Relaxed structures: CaSnO3/Sr0.5Pb0.5Sn0.5Ti0.5O3 on Sr0.5Pb0.5Sn0.5Ti0.5O3(001)

Each layer is strained to the substrate's lattice, and an alloy is one ordered cell. In a superlattice, the layers' middles were held while the interfaces relaxed.

Bulk CaSnO3, strained in its (001) plane, started from a⁻a⁻c⁺ tilts (CaSnO3), relaxed in r2SCAN:
{"group": "Pnma", "cell": {"a": 5.642, "b": 7.855, "c": 5.642}, "sites": [["Ca", "4c", 0.0481, 0.75, 0.4889], ["O", "4c", 0.0382, 0.25, 0.1034], ["O", "8d", 0.2024, 0.0535, 0.7009], ["Sn", "4a", 0, 0, 0]]}

Bulk CaSnO3, strained in its (001) plane, started from a⁻a⁻c⁻ tilts (CaSnO3), relaxed in r2SCAN:
{"group": "Imma", "cell": {"a": 5.642, "b": 7.897, "c": 5.642}, "sites": [["Ca", "4e", 0, 0.25, 0.9786], ["O", "4e", 0, 0.25, 0.3905], ["O", "8g", 0.25, 0.0615, 0.75], ["Sn", "4b", 0, 0, 0.5]]}

A superlattice of the two layers (11 Ca, 72 O, 6 Pb, 17 Sn, 7 Sr and 7 Ti atoms), relaxed in r2SCAN:
120
Lattice="5.642 0 0 0 5.642 0 -0.0429 -0.0106 47.5092" pbc="T T T"
Ti 2.784 2.807 0.048
Sn 0.007 5.609 0.019
O 4.012 1.255 0.326
O 4.385 4.018 0.356
Ca 5.588 2.572 1.9
O 2.32 2.969 1.924
Ca 2.867 5.382 1.9
O 0.547 0.194 1.975
O 3.94 1.122 3.492
O 4.515 3.947 3.485
Sn 2.828 2.813 3.917
Sn 5.629 5.639 3.928
O 1.134 1.672 4.338
O 1.684 4.488 4.323
Ca 2.751 0.266 5.876
O 3.404 2.602 5.886
Ca 0.067 3.086 5.882
O 5.056 5.42 5.889
O 1.133 1.679 7.434
O 1.688 4.5 7.434
Sn 0 0 7.855
Sn 2.821 2.821 7.855
O 3.954 1.142 8.275
O 4.509 3.963 8.275
O 0.583 0.216 9.818
Ca 5.579 2.55 9.818
O 2.238 3.037 9.818
Ca 2.884 5.371 9.818
O 3.954 1.142 11.361
O 4.509 3.963 11.361
Sn 0 0 11.782
Sn 2.821 2.821 11.782
O 1.133 1.679 12.202
O 1.688 4.5 12.202
Ca 2.758 0.271 13.745
O 3.404 2.605 13.745
Ca 0.063 3.092 13.745
O 5.059 5.426 13.745
O 1.136 1.677 15.275
O 1.688 4.503 15.297
Sn -0.003 0.007 15.706
Sn 2.821 2.82 15.708
O 3.953 1.144 16.139
O 4.509 3.968 16.136
O 0.572 0.237 17.668
Ca 5.576 2.572 17.695
O 2.242 3.016 17.666
Ca 2.876 5.365 17.681
O 4.47 3.986 19.235
O 3.94 1.144 19.275
Sn 0.004 0.001 19.622
Sn 2.796 2.816 19.641
O 1.652 4.479 19.968
O 1.097 1.706 20.061
O 5.236 5.445 21.617
Sr 2.784 0.172 21.676
O 3.279 2.786 21.663
Ca 0.04 3.054 21.694
O 1.259 1.631 23.278
O 1.562 4.342 23.366
Sn -0.01 0.043 23.604
Ti 2.837 2.852 23.574
O 4.015 1.294 23.827
O 4.313 4.087 23.853
O 2.519 2.829 25.536
O 0.296 0.05 25.63
Pb -0.02 2.794 25.583
Sr 2.831 5.574 25.619
O 4.316 4.206 27.346
O 4.164 1.283 27.404
Ti -0.007 0.001 27.587
Sn 2.815 2.818 27.575
O 1.316 1.433 27.823
O 1.461 4.352 27.767
O 5.355 5.59 29.526
Sr 2.798 0.044 29.577
O 3.079 2.84 29.618
Pb 0.025 2.859 29.569
O 1.356 1.51 31.33
O 1.535 4.304 31.394
Sn -0.017 -0.004 31.565
Ti 2.804 2.817 31.565
O 4.074 1.33 31.736
O 4.253 4.124 31.8
O 2.532 2.795 33.512
O 0.253 0.053 33.605
Pb 5.591 2.77 33.558
Sr 2.813 5.584 33.556
O 4.317 4.181 35.314
O 4.131 1.264 35.381
Ti -0.023 -0.006 35.551
Sn 2.798 2.815 35.551
O 1.465 4.367 35.721
O 1.279 1.45 35.788
Sr 2.783 0.046 37.546
Pb 0.004 2.861 37.544
O 5.343 5.578 37.497
O 3.063 2.836 37.59
O 1.359 1.496 39.316
O 1.507 4.293 39.36
Sn -0.03 -0.003 39.542
Ti 2.788 2.828 39.547
O 4.082 1.354 39.724
O 4.222 4.147 39.774
O 2.516 2.815 41.496
Pb 5.565 2.755 41.541
Sr 2.799 5.609 41.533
O 0.243 0.061 41.587
O 4.14 1.311 43.329
O 4.273 4.23 43.306
Ti -0.04 -0.001 43.532
Sn 2.782 2.837 43.544
O 1.435 4.378 43.723
O 1.274 1.456 43.765
O 5.293 0.006 45.497
Sr 2.768 0.092 45.507
Pb -0.021 2.831 45.52
O 3.082 2.785 45.59
O 1.223 1.617 47.266
O 1.617 4.396 47.275
